Relaxed point defects in K2MnSO4F3 (Pbcn)

Each is one defect in a periodic cell, named by the atoms that it adds and removes. Nearby atoms may have rearranged, and its site needn't be the most stable one. Unless it was free, the lattice is the bulk crystal's, which may come from another functional.

One O vacancy (F24K16Mn8O31S8), relaxed in r2SCAN+U:
87
Lattice="0 8.4309 -7.2819 0 -8.4309 -7.2819 -10.7445 0 21.8457" pbc="T T T"
O -0.61 -1.678 -11.741
O -0.591 1.791 -8.035
F -1.732 -0.418 -7.116
O -1.004 -3.348 -6.136
O -0.989 5.047 -6.099
K -3.317 -1.429 -5.074
K -2.009 -5.611 -5.004
K -2.033 2.79 -5.031
O -0.656 -1.689 -4.449
F -3.603 -3.666 -3.482
F -1.721 -7.91 -3.443
F -1.725 0.531 -3.412
O -1.033 -4.977 -2.424
O -4.323 -0.755 -2.44
O -1.001 3.474 -2.434
S -5.354 -1.572 -1.811
K -3.243 -6.926 -1.4
K -2.042 -2.697 -1.419
K -3.296 1.499 -1.367
K -2.03 5.754 -1.409
O -4.676 -2.457 -0.797
O -0.634 1.769 -0.799
Mn -5.343 -4.178 0.011
F -3.599 -4.657 0.227
F -1.726 -0.448 0.18
F -3.647 3.749 0.22
O -6.044 2.51 0.825
O -4.284 -7.569 1.181
O -4.335 0.821 1.215
F -5.368 -3.213 1.827
S -5.367 1.631 1.85
F -5.41 5.203 1.818
K -3.286 -1.429 2.259
O -6.412 0.852 2.503
O -4.705 -5.908 2.847
O -4.685 2.531 2.851
F -7.095 3.741 3.51
Mn -5.365 -4.193 3.649
Mn -5.347 4.251 3.65
F -3.619 -3.698 3.84
O -6.03 -2.474 4.438
O -6.009 5.97 4.442
O -4.329 -0.783 4.863
K -7.369 1.524 5.137
F -5.361 -5.181 5.467
S -5.378 -1.588 5.474
F -5.304 3.288 5.476
O -6.441 -0.807 6.097
O -6.413 7.632 6.108
O -4.724 -2.484 6.496
F -7.156 -3.753 7.053
F -8.974 0.544 7.098
F -7.087 4.737 7.079
Mn -5.394 -4.211 7.284
O -10.055 -1.681 8.041
O -6.02 2.523 8.076
K -7.415 -1.447 8.686
K -8.691 2.788 8.707
K -7.401 7.012 8.68
K -8.665 -5.757 8.918
F -10.732 1.021 9.095
S -5.348 1.633 9.092
O -9.627 -3.347 9.699
O -6.385 0.815 9.707
O -9.654 5.107 9.686
F -8.949 -0.429 10.726
F -8.983 7.988 10.731
F -7.118 3.745 10.754
Mn -10.702 0.067 10.939
O -10.033 -6.639 11.734
O -10.029 1.776 11.725
K -8.682 -2.703 12.328
K -7.361 1.409 12.264
K -8.696 5.712 12.283
F -10.698 -0.947 12.731
S -10.702 -5.76 12.758
S -10.639 2.737 12.774
O -9.662 -4.972 13.408
F -8.954 0.604 14.401
Mn -10.719 0.094 14.548
Mn -10.722 -8.378 14.566
O -10.07 -1.617 15.352
S -10.722 -2.539 16.356
F -10.74 1.02 16.446
S -10.696 5.864 16.367
Mn -10.727 0.047 18.219
F -10.712 -0.929 20.008
